Relaxed structures from a DFT study of the Σ17 (530)[001] symmetric tilt grain boundary in bcc Ta

They can include metastable forms and reference structures, such as a clean host or a free molecule. Learned potentials proposed many of the starting structures, and made any amorphous part.

One form of the boundary (Ta46), relaxed in r2SCAN:
{"group": "P2_1", "cell": {"a": 3.305, "b": 26.477, "c": 9.776, "beta": 99.73}, "sites": [["Ta", "2a", 0.0129, 0.6866, 0.3723], ["Ta", "2a", 0.0137, 0.8128, 0.8726], ["Ta", "2a", 0.0427, 0.4119, 0.311], ["Ta", "2a", 0.0431, 0.0875, 0.8115], ["Ta", "2a", 0.1194, 0.5211, 0.4842], ["Ta", "2a", 0.1195, 0.9783, 0.9847], ["Ta", "2a", 0.1561, 0.1447, 0.1024], ["Ta", "2a", 0.1562, 0.3546, 0.6019], ["Ta", "2a", 0.2266, 0.2239, 0.3847], ["Ta", "2a", 0.2272, 0.8677, 0.1605], ["Ta", "2a", 0.2272, 0.6317, 0.66], ["Ta", "2a", 0.2275, 0.2756, 0.8845], ["Ta", "2a", 0.26, 0.4562, 0.7807], ["Ta", "2a", 0.2601, 0.0432, 0.2812], ["Ta", "2a", 0.3526, 0.5621, 0.9554], ["Ta", "2a", 0.3527, 0.9373, 0.4559], ["Ta", "2a", 0.3892, 0.6778, 0.133], ["Ta", "2a", 0.39, 0.8217, 0.6334], ["Ta", "2a", 0.4038, 0.7715, 0.3599], ["Ta", "2a", 0.4048, 0.7279, 0.8598], ["Ta", "2a", 0.4177, 0.3946, 0.0735], ["Ta", "2a", 0.4181, 0.1048, 0.574], ["Ta", "2a", 0.4999, 0.4997, 0.2497]]}

One form of the boundary (Ta46), relaxed in r2SCAN:
{"group": "C222_1", "cell": {"a": 3.305, "b": 19.27, "c": 26.471}, "sites": [["Ta", "4a", 0.1278, 0, 0], ["Ta", "4b", 0, 0.1943, 0.75], ["Ta", "4b", 0, 0.4283, 0.25], ["Ta", "8c", 0.0914, 0.3233, 0.1547], ["Ta", "8c", 0.0942, 0.058, 0.8342], ["Ta", "8c", 0.1168, 0.1481, 0.9346], ["Ta", "8c", 0.1231, 0.4705, 0.0837], ["Ta", "8c", 0.1236, 0.235, 0.042], ["Ta", "8c", 0.1281, 0.3827, 0.9782], ["Ta", "8c", 0.136, 0.2939, 0.8746], ["Ta", "8c", 0.1413, 0.0872, 0.1099], ["Ta", "8c", 0.1945, 0.4393, 0.7992], ["Ta", "8c", 0.1957, 0.1816, 0.2075]]}

One form of the boundary (Ta48), relaxed in r2SCAN:
{"group": "C222_1", "cell": {"a": 3.305, "b": 19.27, "c": 27.651}, "sites": [["Ta", "4a", 0.2027, 0, 0.5], ["Ta", "4b", 0, 0.433, 0.25], ["Ta", "8c", 0.1599, 0.0532, 0.6623], ["Ta", "8c", 0.1942, 0.3264, 0.3654], ["Ta", "8c", 0.1955, 0.4721, 0.4186], ["Ta", "8c", 0.1976, 0.146, 0.557], ["Ta", "8c", 0.2017, 0.2338, 0.4592], ["Ta", "8c", 0.2039, 0.384, 0.5249], ["Ta", "8c", 0.2108, 0.2961, 0.6237], ["Ta", "8c", 0.2112, 0.0868, 0.3896], ["Ta", "8c", 0.2202, 0.1958, 0.7109], ["Ta", "8c", 0.2294, 0.4373, 0.7005], ["Ta", "8c", 0.2355, 0.181, 0.2921]]}

The cleaved cell (Ta46), relaxed in r2SCAN:
46
Lattice="3.3048 0 0 1.6524 9.6351 0 0 0 39.4767" pbc="T T F"
Ta 2.908 8.043 7.178
Ta 1.257 5.867 7.568
Ta 2.912 3.629 8.066
Ta 1.256 1.394 8.568
Ta 4.558 8.707 9.179
Ta 2.911 6.429 9.749
Ta 1.261 4.137 10.282
Ta 2.908 1.891 10.802
Ta 2.904 9.267 11.439
Ta 1.256 6.991 12.027
Ta 2.914 4.714 12.549
Ta 1.266 2.458 13.102
Ta 2.909 0.193 13.679
Ta 2.889 7.572 14.28
Ta 1.249 5.285 14.795
Ta 2.947 3.036 15.424
Ta 1.282 0.753 15.89
Ta 4.481 8.138 16.631
Ta 2.837 5.849 16.981
Ta 1.423 3.587 17.813
Ta 3.078 1.278 18.044
Ta 2.571 8.583 19.108
Ta 4.228 6.227 19.184
Ta 1.781 1.396 20.294
Ta 3.433 3.745 20.4
Ta 2.229 6.052 21.429
Ta 3.88 8.354 21.679
Ta 0.37 0.973 22.484
Ta 2.014 3.263 22.857
Ta 3.756 5.509 23.583
Ta 2.117 7.79 24.061
Ta 2.078 0.403 24.676
Ta 3.719 2.688 25.199
Ta 2.083 4.943 25.797
Ta 3.743 7.206 26.378
Ta 2.089 9.462 26.926
Ta 2.085 2.102 27.45
Ta 3.732 4.378 28.038
Ta 2.083 6.636 28.676
Ta 3.741 8.883 29.195
Ta 0.434 1.539 29.727
Ta 2.082 3.817 30.299
Ta 3.736 6.139 30.909
Ta 2.088 8.374 31.412
Ta 2.086 0.975 31.909
Ta 3.736 3.149 32.299
